Relaxed surfaces of HoNi4In6 (I-42m)

Miller indices refer to the conventional cell with roughly a = 6.7 Å, c = 9.6 Å. A slab's termination, or an adsorbate's site, needn't be the most stable one. Unless it was free, the lattice is the bulk crystal's, which may come from another functional.

A (001) slab (2 Ho, 12 In and 8 Ni atoms), relaxed in r2SCAN with the first 11 atoms held:
22
Lattice="6.6162 0 0 0 6.6162 0 0 0 23.4852" pbc="T T F"
In 3.308 0 6.645
Ni 5.751 0.865 6.628
In 0 3.308 6.645
Ni 0.865 5.751 6.628
Ho 3.308 3.308 7.106
Ni 1.305 1.305 7.579
Ni 5.311 5.311 7.579
In 5.437 1.179 9.077
In 1.179 5.437 9.077
In 2.129 2.129 9.809
In 4.487 4.487 9.809
Ni 4.434 2.182 11.181
Ni 2.182 4.434 11.181
Ho 0 0 11.775
In 3.308 0 11.831
In 0 3.308 11.831
Ni 2.293 2.293 12.52
Ni 4.323 4.323 12.52
In 4.591 2.025 13.885
In 2.025 4.591 13.885
In 1.184 1.184 14.544
In 5.433 5.433 14.544

A (001) slab with F added as an adsorbate (1 F, 2 Ho, 12 In and 8 Ni atoms), relaxed in r2SCAN with the first 11 atoms held:
23
Lattice="6.6162 0 0 0 6.6162 0 0 0 23.4852" pbc="T T F"
In 1.18 1.18 6.406
In 5.436 5.436 6.406
In 4.532 2.084 7.122
In 2.084 4.532 7.122
Ni 2.207 2.207 8.519
Ni 4.409 4.409 8.519
Ho 0 0 9.164
In 3.308 0 9.164
In 0 3.308 9.164
Ni 4.409 2.207 9.809
Ni 2.207 4.409 9.809
In 2.168 2.168 11.225
In 4.448 4.448 11.225
In 5.449 1.167 11.899
In 1.167 5.449 11.899
Ni 1.279 1.279 13.376
Ni 5.337 5.337 13.376
In 3.308 0 14.23
In 0 3.308 14.23
Ni 5.75 0.866 14.344
Ho 3.308 3.308 14.277
Ni 0.866 5.75 14.344
F 3.308 3.308 16.231

A (001) slab with F added as an adsorbate (1 F, 2 Ho, 12 In and 8 Ni atoms), relaxed in r2SCAN with the first 11 atoms held:
23
Lattice="6.6162 0 0 0 6.6162 0 0 0 23.4852" pbc="T T F"
In 1.18 1.18 6.406
In 5.436 5.436 6.406
In 4.532 2.084 7.122
In 2.084 4.532 7.122
Ni 2.207 2.207 8.519
Ni 4.409 4.409 8.519
Ho 0 0 9.164
In 3.308 0 9.164
In 0 3.308 9.164
Ni 4.409 2.207 9.809
Ni 2.207 4.409 9.809
In 2.166 2.156 11.211
In 4.46 4.45 11.211
In 5.487 1.129 11.879
In 1.155 5.461 11.932
Ni 1.239 1.286 13.361
Ni 5.33 5.377 13.361
Ho 3.115 3.501 14.086
In 3.346 0.204 14.161
In 6.412 3.27 14.161
Ni 5.826 0.79 14.384
Ni 0.976 5.64 14.452
F 2.256 4.361 15.727

A (001) slab (2 Ho, 12 In and 8 Ni atoms), relaxed in r2SCAN with the first 11 atoms held:
22
Lattice="6.6162 0 0 0 6.6162 0 0 0 23.4852" pbc="T T F"
In 1.18 1.18 6.406
In 5.436 5.436 6.406
In 4.532 2.084 7.122
In 2.084 4.532 7.122
Ni 2.207 2.207 8.519
Ni 4.409 4.409 8.519
Ho 0 0 9.164
In 3.308 0 9.164
In 0 3.308 9.164
Ni 4.409 2.207 9.809
Ni 2.207 4.409 9.809
In 2.138 2.138 11.193
In 4.478 4.478 11.193
In 5.45 1.166 11.909
In 1.166 5.45 11.909
Ni 1.306 1.306 13.417
Ni 5.31 5.31 13.417
Ho 3.308 3.308 13.898
In 3.308 0 14.335
In 0 3.308 14.335
Ni 5.752 0.864 14.363
Ni 0.864 5.752 14.363
